Relaxed structures from a DFT study of a vacancy of O next to a vacancy of Zn in ZnO (P63mc)

They can include metastable forms and reference structures, such as a clean host or a free molecule. Learned potentials proposed many of the starting structures, and made any amorphous part.

A periodic cell (149 O and 149 Zn atoms, charge +2, net moment 2 μB), relaxed in HSE06:
298
Lattice="16.2469 0 0 -8.1234 14.0702 0 0 0 15.663" pbc="T T T"
Zn 4.92 4.75 0
Zn -0.001 7.515 -0.001
Zn 8.095 10.249 0
Zn -3.229 13.121 0.026
Zn 3.24 13.127 -0.001
Zn 12.912 1.933 0.056
Zn -1.717 4.735 0.056
Zn 1.7 4.745 0.068
Zn 6.489 13.039 0.068
Zn 3.622 2.093 0.171
Zn -6.5 12.701 0.171
O 0.001 1.875 2.022
O 3.261 1.874 2.015
O 6.485 1.87 1.975
O 9.746 1.875 1.976
O 12.991 1.879 1.998
O -1.63 4.694 1.998
O 1.629 4.691 2.007
O 4.86 4.679 1.975
O 8.117 4.689 1.974
O 11.372 4.69 1.976
O -3.25 7.506 1.976
O -0.001 7.504 1.977
O 3.246 7.501 1.977
O 6.496 7.506 1.975
O 9.746 7.51 1.974
O -4.876 10.333 1.975
O -1.627 10.319 1.976
O 1.624 10.318 1.976
O 4.875 10.322 1.977
O 8.126 10.336 1.975
O -6.491 13.123 2.015
O -3.251 13.133 1.997
O -0.002 13.134 1.976
O 3.249 13.134 1.977
O 6.5 13.128 2.007
Zn 8.126 0.936 2.612
Zn 11.365 0.932 2.624
Zn 1.573 0.968 2.605
Zn 14.66 0.97 2.601
Zn -0.009 3.703 2.601
Zn 6.499 3.752 2.611
Zn 9.745 3.753 2.607
Zn 12.989 3.757 2.637
Zn -1.624 6.576 2.624
Zn 1.618 6.581 2.627
Zn 4.872 6.57 2.611
Zn 8.123 6.566 2.605
Zn 11.37 6.568 2.607
Zn -3.246 9.378 2.612
Zn 0.001 9.382 2.607
Zn 3.247 9.381 2.609
Zn 6.495 9.38 2.611
Zn 9.749 9.38 2.611
Zn -1.611 12.186 2.615
Zn 1.623 12.192 2.607
Zn 4.858 12.192 2.627
Zn 4.898 0.916 2.673
Zn 3.243 3.775 2.679
Zn -4.843 12.184 2.672
Zn 8.1 12.188 2.678
O 1.635 0.932 4.608
O 4.874 0.938 4.632
O 8.12 0.939 4.59
O 11.368 0.937 4.599
O 14.619 0.937 4.609
O 3.251 3.748 4.636
O 0 3.756 4.609
O 6.497 3.752 4.589
O 9.745 3.753 4.587
O 12.992 3.755 4.607
O -1.626 6.571 4.599
O 1.625 6.57 4.601
O 4.874 6.564 4.589
O 8.122 6.567 4.586
O 11.37 6.568 4.587
O -3.252 9.383 4.59
O -0.001 9.382 4.588
O 3.25 9.38 4.588
O 6.5 9.381 4.589
O 9.747 9.382 4.589
O -4.874 12.194 4.632
O -1.625 12.194 4.594
O 1.623 12.194 4.588
O 4.871 12.192 4.601
O 8.128 12.195 4.636
Zn 0.001 1.875 5.219
Zn 6.51 1.884 5.232
Zn 9.745 1.88 5.219
Zn 12.994 1.875 5.218
Zn -1.625 4.693 5.218
Zn 1.613 4.698 5.229
Zn 4.886 4.697 5.231
Zn 8.124 4.693 5.215
Zn 11.364 4.695 5.22
Zn -3.254 7.505 5.219
Zn -0.002 7.51 5.221
Zn 3.252 7.507 5.22
Zn 6.5 7.504 5.215
Zn 9.746 7.502 5.215
Zn -4.875 10.304 5.232
Zn -1.624 10.315 5.219
Zn 1.624 10.318 5.214
Zn 4.873 10.314 5.22
Zn 8.123 10.305 5.231
Zn -3.236 13.125 5.244
Zn 0.003 13.133 5.219
Zn 3.243 13.131 5.221
Zn 6.486 13.139 5.229
Zn 3.243 1.868 5.256
Zn -6.496 13.142 5.256
O 0.008 1.872 7.236
O 6.504 1.88 7.213
O 9.745 1.879 7.202
O 12.99 1.879 7.207
O -1.63 4.695 7.207
O 1.626 4.698 7.215
O 4.882 4.694 7.211
O 8.123 4.692 7.199
O 11.366 4.694 7.203
O -3.254 7.506 7.202
O -0.001 7.508 7.204
O 3.252 7.506 7.203
O 6.5 7.504 7.199
O 9.746 7.504 7.199
O -4.875 10.311 7.213
O -1.626 10.317 7.202
O 1.624 10.319 7.198
O 4.874 10.315 7.203
O 8.124 10.309 7.211
O -3.243 13.128 7.222
O 0 13.133 7.202
O 3.246 13.132 7.204
O 6.493 13.127 7.215
O 3.246 1.872 7.251
O -6.497 13.137 7.251
Zn 4.893 0.933 7.825
Zn 8.129 0.935 7.828
Zn 11.364 0.936 7.819
Zn 14.606 0.934 7.806
Zn -0.005 3.768 7.806
Zn 3.255 3.77 7.815
Zn 6.507 3.756 7.833
Zn 9.745 3.754 7.824
Zn 12.988 3.757 7.815
Zn -1.628 6.574 7.819
Zn 1.625 6.58 7.822
Zn 4.876 6.573 7.826
Zn 8.124 6.566 7.822
Zn 11.37 6.568 7.824
Zn -3.244 9.377 7.828
Zn 0.001 9.383 7.823
Zn 3.246 9.382 7.822
Zn 6.493 9.374 7.826
Zn 9.748 9.371 7.833
Zn -4.86 12.18 7.825
Zn -1.612 12.187 7.831
Zn 1.623 12.191 7.823
Zn 4.862 12.187 7.822
Zn 8.111 12.18 7.815
Zn 1.625 0.938 7.863
O 4.897 0.93 9.819
O 8.128 0.934 9.815
O 11.364 0.934 9.809
O 14.6 0.929 9.812
O -0.003 3.776 9.812
O 3.257 3.773 9.812
O 6.501 3.752 9.821
O 9.746 3.753 9.812
O 12.991 3.756 9.808
O -1.625 6.576 9.809
O 1.624 6.578 9.812
O 4.874 6.573 9.814
O 8.124 6.566 9.81
O 11.371 6.568 9.812
O -3.244 9.378 9.815
O 0.001 9.382 9.81
O 3.246 9.382 9.809
O 6.493 9.377 9.814
O 9.749 9.378 9.821
O -4.855 12.178 9.819
O -1.618 12.19 9.817
O 1.624 12.192 9.81
O 4.864 12.188 9.812
O 8.109 12.177 9.812
O 1.63 0.935 9.92
Zn -0.054 1.907 10.331
Zn 3.317 1.913 10.371
Zn 6.522 1.88 10.436
Zn 9.746 1.88 10.429
Zn 12.968 1.885 10.41
Zn -1.647 4.711 10.41
Zn 1.633 4.713 10.409
Zn 4.892 4.708 10.433
Zn 8.128 4.694 10.434
Zn 11.364 4.695 10.428
Zn -3.253 7.504 10.429
Zn -0.002 7.513 10.43
Zn 3.251 7.513 10.428
Zn 6.502 7.502 10.429
Zn 9.747 7.498 10.434
Zn -4.866 10.296 10.436
Zn -1.619 10.315 10.433
Zn 1.623 10.319 10.429
Zn 4.867 10.312 10.428
Zn 8.117 10.294 10.433
Zn -6.497 13.055 10.371
Zn -3.232 13.122 10.433
Zn 0.006 13.129 10.433
Zn 3.241 13.13 10.43
Zn 6.483 13.114 10.409
O -0.018 1.886 12.399
O 3.267 1.89 12.42
O 6.502 1.877 12.429
O 9.751 1.879 12.419
O 12.994 1.883 12.412
O -1.633 4.689 12.412
O 1.629 4.688 12.413
O 4.878 4.693 12.427
O 8.123 4.691 12.424
O 11.369 4.692 12.419
O -3.251 7.5 12.419
O -0.001 7.5 12.422
O 3.248 7.504 12.419
O 6.501 7.503 12.418
O 9.747 7.504 12.424
O -4.873 10.315 12.429
O -1.623 10.319 12.422
O 1.624 10.319 12.418
O 4.873 10.319 12.419
O 8.123 10.313 12.426
O -6.502 13.11 12.42
O -3.252 13.134 12.429
O 0 13.13 12.422
O 3.252 13.135 12.422
O 6.502 13.129 12.413
Zn 1.632 0.934 12.488
Zn 14.608 0.935 12.932
Zn -0.004 3.766 12.932
Zn 4.897 0.93 13.032
Zn 8.135 0.933 13.032
Zn 11.364 0.937 13.035
Zn 3.258 3.776 13.026
Zn 6.506 3.755 13.041
Zn 9.745 3.754 13.039
Zn 12.983 3.76 13.035
Zn -1.628 6.574 13.035
Zn 1.626 6.579 13.035
Zn 4.876 6.578 13.031
Zn 8.123 6.566 13.042
Zn 11.37 6.568 13.039
Zn -3.239 9.373 13.032
Zn 0.003 9.381 13.038
Zn 3.245 9.383 13.035
Zn 6.489 9.373 13.031
Zn 9.749 9.372 13.041
Zn -4.855 12.179 13.032
Zn -1.616 12.189 13.043
Zn 1.625 12.191 13.038
Zn 4.864 12.187 13.035
Zn 8.107 12.174 13.026
O 14.404 0.81 14.945
O 0.002 4.005 14.945
O 4.881 0.93 15.031
O 8.142 0.924 15.021
O 11.379 0.936 15.027
O 6.49 3.742 15.036
O 9.744 3.748 15.028
O 3.253 3.766 15.027
O 12.989 3.757 15.028
O -1.62 6.562 15.027
O 1.625 6.564 15.029
O 4.867 6.585 15.022
O 8.121 6.568 15.031
O 11.375 6.572 15.028
O -3.229 9.371 15.021
O 0.003 9.377 15.026
O 3.242 9.384 15.023
O 6.479 9.377 15.022
O 9.752 9.393 15.036
O -4.864 12.192 15.031
O -1.629 12.197 15.032
O 1.629 12.193 15.026
O 4.876 12.195 15.029
O 8.114 12.184 15.027
Zn 6.566 1.871 15.661
Zn 9.748 1.877 15.66
Zn 8.127 4.693 15.656
Zn 11.347 4.705 15.66
Zn -3.25 7.503 15.66
Zn 3.248 7.525 15.661
Zn 6.499 7.504 15.658
Zn 9.747 7.5 15.656
Zn -4.836 10.262 15.661
Zn -1.61 10.318 15.658
Zn 1.621 10.32 15.657
Zn 4.856 10.309 15.661
Zn 0.008 13.12 15.658

A periodic cell (149 O and 149 Zn atoms, charge +1, net moment 1 μB), relaxed in HSE06:
298
Lattice="16.2469 0 0 -8.1234 14.0702 0 0 0 15.663" pbc="T T T"
Zn 6.566 1.87 0.001
Zn -1.726 4.716 0.045
Zn 4.914 4.746 0.005
Zn -0.005 7.511 0.001
Zn 3.246 7.525 0.001
Zn 6.496 7.503 -0.001
Zn -4.845 10.266 -0.001
Zn -3.232 13.119 0.028
Zn 6.49 13.196 0.002
Zn 1.694 4.739 0.072
Zn 3.618 2.09 0.174
Zn -6.523 12.713 0.159
O 3.275 1.875 2.021
O 6.487 1.871 1.979
O 9.74 1.879 1.98
O 12.992 1.882 1.982
O -1.628 4.702 1.993
O 1.636 4.701 2.011
O 4.859 4.679 1.982
O 8.113 4.69 1.979
O 11.368 4.695 1.978
O -3.252 7.509 1.978
O -0.001 7.507 1.981
O 3.247 7.502 1.981
O 6.495 7.502 1.98
O 9.744 7.509 1.978
O -4.874 10.33 1.978
O -1.627 10.319 1.981
O 1.623 10.318 1.979
O 4.874 10.314 1.98
O 8.127 10.33 1.978
O -6.482 13.121 2.01
O -3.248 13.132 2.001
O -0.003 13.133 1.979
O 3.247 13.133 1.97
O 6.503 13.127 1.989
O 0.032 1.893 2.131
Zn 8.131 0.936 2.611
Zn 11.379 0.94 2.592
Zn 1.594 0.956 2.621
Zn 14.664 0.972 2.55
Zn -0.009 3.725 2.615
Zn 12.99 3.743 2.61
Zn 6.499 3.751 2.615
Zn 9.747 3.753 2.605
Zn -1.626 6.575 2.621
Zn 1.619 6.586 2.631
Zn 4.871 6.57 2.615
Zn 8.123 6.566 2.608
Zn 11.37 6.566 2.606
Zn -3.247 9.378 2.614
Zn 0.002 9.384 2.61
Zn 3.249 9.385 2.608
Zn 6.495 9.381 2.608
Zn 9.746 9.381 2.61
Zn -1.609 12.187 2.618
Zn 1.631 12.197 2.6
Zn 4.873 12.201 2.595
Zn 4.904 0.914 2.678
Zn 3.24 3.774 2.684
Zn -4.845 12.183 2.669
Zn 8.089 12.196 2.654
O 1.655 0.924 4.628
O 4.88 0.937 4.639
O 8.119 0.939 4.592
O 11.364 0.938 4.58
O 14.616 0.935 4.594
O 3.253 3.749 4.642
O 0.002 3.777 4.628
O 6.496 3.752 4.595
O 9.742 3.755 4.588
O 12.991 3.761 4.592
O -1.628 6.578 4.599
O 1.627 6.575 4.606
O 4.873 6.564 4.595
O 8.121 6.567 4.591
O 11.37 6.571 4.589
O -3.251 9.384 4.594
O -0.001 9.383 4.592
O 3.249 9.379 4.591
O 6.501 9.379 4.589
O 9.749 9.38 4.591
O -4.869 12.19 4.632
O -1.624 12.194 4.599
O 1.622 12.194 4.585
O 4.871 12.189 4.582
O 8.133 12.192 4.62
Zn 0 1.875 5.176
Zn 6.514 1.884 5.238
Zn 9.751 1.878 5.21
Zn 12.997 1.874 5.189
Zn -1.633 4.696 5.216
Zn 1.617 4.703 5.238
Zn 4.886 4.697 5.238
Zn 8.125 4.693 5.219
Zn 11.367 4.693 5.212
Zn -3.255 7.506 5.221
Zn -0.003 7.51 5.224
Zn 3.254 7.511 5.225
Zn 6.499 7.505 5.219
Zn 9.746 7.503 5.218
Zn -4.876 10.304 5.234
Zn -1.623 10.316 5.223
Zn 1.626 10.321 5.214
Zn 4.874 10.32 5.211
Zn 8.123 10.309 5.224
Zn -3.237 13.124 5.248
Zn 0.006 13.133 5.219
Zn 3.249 13.134 5.202
Zn 6.487 13.141 5.201
Zn 3.249 1.87 5.267
Zn -6.497 13.134 5.255
O 0.01 1.874 7.205
O 6.505 1.88 7.219
O 9.744 1.879 7.195
O 12.987 1.882 7.182
O -1.634 4.699 7.205
O 1.63 4.701 7.224
O 4.882 4.694 7.219
O 8.121 4.692 7.203
O 11.364 4.695 7.197
O -3.255 7.507 7.205
O -0.002 7.509 7.208
O 3.252 7.507 7.209
O 6.499 7.503 7.203
O 9.746 7.504 7.203
O -4.875 10.311 7.216
O -1.626 10.317 7.207
O 1.624 10.32 7.2
O 4.874 10.315 7.196
O 8.124 10.308 7.206
O -6.496 13.133 7.249
O -3.242 13.128 7.227
O 0.001 13.133 7.204
O 3.246 13.132 7.188
O 6.493 13.123 7.19
O 3.251 1.874 7.259
Zn 4.893 0.933 7.835
Zn 8.134 0.936 7.831
Zn 11.37 0.937 7.808
Zn 14.608 0.936 7.772
Zn -0.008 3.76 7.794
Zn 3.254 3.769 7.826
Zn 6.507 3.756 7.839
Zn 9.747 3.751 7.823
Zn 12.987 3.752 7.809
Zn -1.628 6.573 7.823
Zn 1.624 6.581 7.831
Zn 4.876 6.574 7.833
Zn 8.124 6.566 7.827
Zn 11.369 6.566 7.826
Zn -3.245 9.377 7.834
Zn 0.003 9.384 7.829
Zn 3.249 9.386 7.825
Zn 6.492 9.379 7.825
Zn 9.746 9.373 7.835
Zn -4.863 12.181 7.83
Zn -1.611 12.188 7.836
Zn 1.63 12.196 7.823
Zn 4.865 12.193 7.812
Zn 8.106 12.183 7.811
Zn 1.616 0.94 7.852
O 4.894 0.93 9.828
O 8.129 0.935 9.817
O 11.365 0.933 9.793
O 14.597 0.928 9.765
O -0.007 3.774 9.797
O 3.255 3.77 9.822
O 6.499 3.752 9.827
O 9.745 3.752 9.81
O 12.989 3.754 9.796
O -1.627 6.577 9.812
O 1.623 6.577 9.819
O 4.872 6.571 9.82
O 8.123 6.566 9.814
O 11.37 6.567 9.813
O -3.245 9.378 9.821
O 0.002 9.383 9.815
O 3.248 9.383 9.811
O 6.492 9.378 9.812
O 9.747 9.378 9.822
O -4.857 12.179 9.824
O -1.617 12.191 9.822
O 1.626 12.194 9.809
O 4.864 12.191 9.796
O 8.108 12.178 9.802
O 1.624 0.934 9.9
Zn -0.072 1.9 10.337
Zn 3.301 1.904 10.378
Zn 6.522 1.878 10.443
Zn 9.757 1.876 10.432
Zn 12.981 1.875 10.414
Zn -1.649 4.704 10.41
Zn 1.621 4.706 10.413
Zn 4.888 4.705 10.441
Zn 8.13 4.692 10.438
Zn 11.368 4.689 10.431
Zn -3.255 7.501 10.435
Zn -0.004 7.511 10.437
Zn 3.249 7.515 10.436
Zn 6.501 7.506 10.433
Zn 9.747 7.499 10.439
Zn -4.871 10.298 10.443
Zn -1.619 10.315 10.439
Zn 1.627 10.323 10.434
Zn 4.869 10.324 10.432
Zn 8.113 10.303 10.436
Zn -6.504 13.063 10.373
Zn -3.235 13.121 10.44
Zn 0.01 13.13 10.438
Zn 3.25 13.135 10.433
Zn 6.481 13.132 10.413
O -0.031 1.889 12.365
O 3.255 1.88 12.427
O 6.5 1.874 12.435
O 9.753 1.877 12.417
O 12.994 1.885 12.386
O -1.637 4.692 12.406
O 1.62 4.685 12.415
O 4.873 4.69 12.434
O 8.12 4.69 12.427
O 11.367 4.692 12.418
O -3.253 7.501 12.424
O -0.004 7.501 12.427
O 3.244 7.505 12.425
O 6.498 7.502 12.421
O 9.746 7.504 12.428
O -4.875 10.315 12.435
O -1.624 10.319 12.427
O 1.623 10.32 12.421
O 4.872 10.324 12.417
O 8.122 10.313 12.425
O -6.501 13.112 12.418
O -3.252 13.131 12.434
O 0.002 13.13 12.425
O 3.255 13.137 12.418
O 6.504 13.13 12.387
Zn 1.601 0.937 12.508
Zn -0.019 3.743 12.938
Zn 4.89 0.929 13.034
Zn 8.142 0.934 13.038
Zn 9.749 3.748 13.042
Zn 12.984 3.74 13.039
Zn 3.247 3.77 13.026
Zn 6.505 3.753 13.046
Zn -1.631 6.566 13.04
Zn 1.622 6.573 13.038
Zn 4.873 6.578 13.036
Zn 8.122 6.566 13.046
Zn 11.369 6.561 13.047
Zn -3.242 9.373 13.038
Zn 0.005 9.382 13.045
Zn 3.25 9.39 13.042
Zn 6.486 9.379 13.034
Zn 9.742 9.375 13.049
Zn -4.864 12.183 13.037
Zn -1.613 12.19 13.05
Zn 1.637 12.198 13.044
Zn 8.09 12.187 13.031
Zn 11.389 0.944 13.052
Zn 14.598 0.93 13.084
Zn 4.881 12.206 13.052
O 0.004 4.016 14.937
O 4.879 0.929 15.034
O 8.137 0.927 15.026
O 11.365 0.946 15.029
O 14.544 0.892 14.978
O 6.484 3.742 15.04
O 3.251 3.763 15.03
O 9.733 3.752 15.029
O 12.979 3.757 15.024
O -1.623 6.562 15.032
O 1.623 6.561 15.032
O 4.864 6.58 15.026
O 8.117 6.566 15.034
O 11.369 6.568 15.034
O -3.233 9.373 15.028
O 0.004 9.378 15.032
O 3.242 9.379 15.028
O 6.477 9.365 15.022
O 9.746 9.39 15.041
O -4.869 12.197 15.037
O -1.628 12.197 15.038
O 1.631 12.194 15.029
O 4.878 12.179 15.031
O 8.107 12.17 15.022
Zn 3.267 13.143 15.644
Zn 9.767 1.875 15.659
Zn 13.05 1.858 15.653
Zn 8.124 4.692 15.66
Zn 11.354 4.684 15.657
Zn -3.254 7.499 15.66
Zn 9.744 7.499 15.659
Zn -1.611 10.317 15.661
Zn 1.627 10.326 15.658
Zn 4.863 10.326 15.659
Zn 8.08 10.267 15.66
Zn 0.016 13.123 15.659

A periodic cell (149 O and 149 Zn atoms), relaxed in HSE06:
298
Lattice="16.2469 0 0 -8.1234 14.0702 0 0 0 15.663" pbc="T T T"
Zn 6.556 1.876 0
Zn 1.58 4.688 0.007
Zn 4.899 4.752 0.001
Zn 3.245 7.518 0
Zn 6.501 7.503 0.001
Zn -4.845 10.268 0
Zn 4.86 10.315 0
Zn 8.082 10.266 0
Zn -3.235 13.124 0.028
Zn 6.477 13.172 0.007
Zn 3.597 2.108 0.158
Zn -6.526 12.715 0.158
O 3.276 1.871 2.011
O 6.487 1.871 1.98
O 9.734 1.879 1.981
O 12.984 1.877 1.979
O -1.632 4.701 1.979
O 1.643 4.702 1.994
O 4.868 4.681 1.983
O 8.115 4.691 1.982
O 11.363 4.696 1.978
O -3.259 7.514 1.981
O -0.001 7.51 1.973
O 3.257 7.507 1.986
O 6.5 7.503 1.985
O 9.743 7.511 1.982
O -4.876 10.33 1.98
O -1.629 10.321 1.982
O 1.623 10.319 1.98
O 4.875 10.31 1.986
O 8.127 10.328 1.982
O -6.481 13.111 2.011
O -3.249 13.132 2.003
O -0.005 13.134 1.982
O 3.244 13.13 1.973
O 6.497 13.11 1.994
O 0.024 1.862 2.237
Zn 1.611 0.946 2.625
Zn 8.128 0.936 2.612
Zn 11.375 0.94 2.589
Zn 14.641 0.955 2.557
Zn -0.006 3.727 2.557
Zn 13.003 3.749 2.585
Zn 6.498 3.752 2.613
Zn 9.749 3.753 2.603
Zn -1.626 6.563 2.588
Zn 1.62 6.574 2.599
Zn 4.872 6.569 2.612
Zn 8.125 6.565 2.61
Zn 11.372 6.564 2.603
Zn -3.246 9.377 2.612
Zn 0.001 9.377 2.6
Zn 3.246 9.382 2.608
Zn 6.496 9.38 2.612
Zn 9.748 9.38 2.613
Zn -1.611 12.186 2.619
Zn 1.628 12.195 2.6
Zn 4.865 12.194 2.599
Zn 4.902 0.918 2.671
Zn 3.231 3.781 2.658
Zn -4.843 12.18 2.671
Zn 8.089 12.195 2.658
O 1.67 0.912 4.635
O 4.884 0.935 4.635
O 8.117 0.937 4.595
O 11.357 0.935 4.58
O 14.598 0.921 4.605
O 3.259 3.747 4.625
O 0.003 3.782 4.605
O 6.499 3.751 4.595
O 9.74 3.754 4.589
O 12.986 3.759 4.578
O -1.63 6.581 4.579
O 1.63 6.578 4.588
O 4.877 6.564 4.595
O 8.122 6.567 4.595
O 11.367 6.572 4.589
O -3.252 9.386 4.595
O -0.002 9.385 4.587
O 3.248 9.381 4.593
O 6.502 9.378 4.595
O 9.75 9.38 4.595
O -4.867 12.187 4.635
O -1.625 12.194 4.601
O 1.619 12.193 4.587
O 4.866 12.183 4.588
O 8.133 12.188 4.625
Zn -0.001 1.877 5.119
Zn 6.512 1.884 5.239
Zn 9.749 1.878 5.211
Zn 12.991 1.878 5.185
Zn -1.63 4.695 5.185
Zn 1.615 4.702 5.208
Zn 4.883 4.695 5.23
Zn 8.125 4.692 5.22
Zn 11.371 4.691 5.205
Zn -3.251 7.503 5.21
Zn -0.003 7.505 5.203
Zn 3.25 7.507 5.215
Zn 6.499 7.504 5.221
Zn 9.747 7.501 5.22
Zn -4.874 10.302 5.239
Zn -1.622 10.314 5.221
Zn 1.623 10.319 5.213
Zn 4.872 10.316 5.215
Zn 8.123 10.307 5.23
Zn -3.238 13.126 5.25
Zn 0.005 13.132 5.221
Zn 3.247 13.134 5.203
Zn 6.484 13.134 5.208
Zn 3.252 1.874 5.261
Zn -6.496 13.13 5.261
O 0.009 1.871 7.168
O 6.504 1.879 7.221
O 9.742 1.879 7.197
O 12.982 1.882 7.178
O -1.637 4.7 7.178
O 1.634 4.702 7.197
O 4.884 4.694 7.212
O 8.122 4.691 7.205
O 11.363 4.696 7.191
O -3.255 7.508 7.197
O -0.002 7.509 7.19
O 3.253 7.507 7.2
O 6.5 7.503 7.206
O 9.746 7.505 7.205
O -4.874 10.312 7.22
O -1.626 10.318 7.207
O 1.623 10.319 7.2
O 4.873 10.313 7.2
O 8.125 10.307 7.212
O -3.243 13.128 7.23
O 0 13.133 7.207
O 3.244 13.131 7.19
O 6.493 13.118 7.197
O 3.254 1.874 7.253
O -6.495 13.129 7.253
Zn 1.608 0.947 7.838
Zn 4.889 0.935 7.838
Zn 8.133 0.936 7.835
Zn 11.372 0.938 7.811
Zn 14.615 0.942 7.759
Zn -0.008 3.756 7.759
Zn 3.25 3.771 7.818
Zn 6.504 3.756 7.84
Zn 9.75 3.752 7.825
Zn 12.993 3.755 7.801
Zn -1.625 6.567 7.811
Zn 1.621 6.576 7.817
Zn 4.872 6.573 7.83
Zn 8.124 6.565 7.83
Zn 11.374 6.564 7.824
Zn -3.244 9.373 7.835
Zn 0.002 9.377 7.826
Zn 3.247 9.382 7.825
Zn 6.492 9.378 7.83
Zn 9.747 9.373 7.84
Zn -4.864 12.183 7.838
Zn -1.612 12.187 7.839
Zn 1.628 12.193 7.826
Zn 4.864 12.193 7.817
Zn 8.107 12.185 7.819
O 4.892 0.932 9.83
O 8.128 0.936 9.821
O 11.364 0.933 9.794
O 14.599 0.932 9.752
O -0.006 3.775 9.752
O 3.256 3.769 9.808
O 6.5 3.753 9.826
O 9.747 3.752 9.81
O 12.992 3.755 9.783
O -1.625 6.576 9.794
O 1.622 6.576 9.8
O 4.873 6.572 9.815
O 8.124 6.566 9.817
O 11.372 6.567 9.81
O -3.245 9.377 9.821
O 0.002 9.38 9.811
O 3.247 9.381 9.809
O 6.493 9.378 9.815
O 9.748 9.379 9.826
O -4.86 12.182 9.83
O -1.618 12.19 9.825
O 1.625 12.193 9.811
O 4.864 12.191 9.8
O 8.112 12.18 9.808
O 1.621 0.94 9.879
Zn -0.075 1.919 10.345
Zn 3.291 1.907 10.379
Zn 6.519 1.881 10.448
Zn 9.759 1.877 10.438
Zn 12.987 1.88 10.412
Zn -1.633 4.697 10.412
Zn 1.608 4.699 10.413
Zn 4.88 4.704 10.441
Zn 8.131 4.691 10.443
Zn 11.378 4.687 10.433
Zn -3.245 7.494 10.438
Zn -0.003 7.501 10.438
Zn 3.241 7.507 10.437
Zn 6.499 7.504 10.436
Zn 9.751 7.497 10.443
Zn -4.868 10.298 10.448
Zn -1.617 10.311 10.443
Zn 1.625 10.318 10.438
Zn 4.867 10.323 10.437
Zn 8.115 10.306 10.441
Zn -6.505 13.081 10.379
Zn -3.235 13.124 10.445
Zn 0.01 13.129 10.443
Zn 3.25 13.136 10.439
Zn 6.482 13.142 10.413
O -0.04 1.899 12.345
O 3.253 1.88 12.423
O 6.499 1.875 12.438
O 9.752 1.877 12.42
O 12.99 1.887 12.38
O -1.638 4.69 12.38
O 1.629 4.687 12.383
O 4.876 4.69 12.429
O 8.122 4.689 12.429
O 11.369 4.692 12.416
O -3.249 7.5 12.42
O -0.003 7.498 12.421
O 3.243 7.504 12.419
O 6.501 7.503 12.421
O 9.748 7.505 12.429
O -4.874 10.318 12.438
O -1.623 10.318 12.428
O 1.622 10.32 12.422
O 4.871 10.323 12.419
O 8.124 10.316 12.429
O -6.501 13.126 12.423
O -3.25 13.133 12.437
O 0 13.13 12.428
O 3.253 13.138 12.421
O 6.503 13.13 12.383
Zn 1.584 0.961 12.529
Zn 4.883 0.935 13.037
Zn 8.141 0.936 13.043
Zn 13.006 3.747 13.043
Zn 3.231 3.78 13.029
Zn 9.756 3.75 13.048
Zn 4.867 6.577 13.036
Zn 8.124 6.566 13.048
Zn 11.378 6.56 13.048
Zn -3.239 9.365 13.043
Zn 0.005 9.369 13.049
Zn 3.247 9.381 13.045
Zn 6.485 9.38 13.036
Zn -4.867 12.188 13.037
Zn 1.637 12.195 13.049
Zn 8.09 12.196 13.029
Zn 11.396 0.948 13.057
Zn 14.613 0.949 13.086
Zn -0.015 3.754 13.086
Zn 6.501 3.757 13.051
Zn -1.622 6.541 13.057
Zn 1.616 6.55 13.054
Zn 9.745 9.375 13.051
Zn -1.614 12.188 13.054
Zn 4.884 12.209 13.054
O 14.495 0.843 14.967
O 4.87 0.933 15.037
O 8.13 0.929 15.03
O 11.354 0.945 15.032
O 6.487 3.748 15.044
O 3.267 3.781 15.022
O 9.737 3.757 15.033
O 12.983 3.76 15.023
O 0.019 3.909 14.967
O -1.64 6.578 15.032
O 1.648 6.59 15.032
O 4.878 6.588 15.025
O 8.12 6.568 15.035
O 11.363 6.573 15.033
O -3.239 9.379 15.03
O 0.002 9.379 15.033
O 3.245 9.383 15.029
O 6.481 9.366 15.025
O 9.746 9.392 15.044
O -4.872 12.2 15.037
O -1.632 12.198 15.042
O 1.626 12.193 15.033
O 4.865 12.162 15.032
O 8.107 12.165 15.022
Zn 13.056 1.873 15.644
Zn -1.592 4.64 15.644
Zn -0.003 7.482 15.642
Zn 3.266 13.145 15.642
Zn 9.764 1.881 15.658
Zn 8.127 4.693 15.661
Zn 11.379 4.686 15.653
Zn -3.246 7.488 15.658
Zn 9.748 7.499 15.661
Zn -1.612 10.311 15.659
Zn 1.625 10.318 15.655
Zn 0.013 13.124 15.659
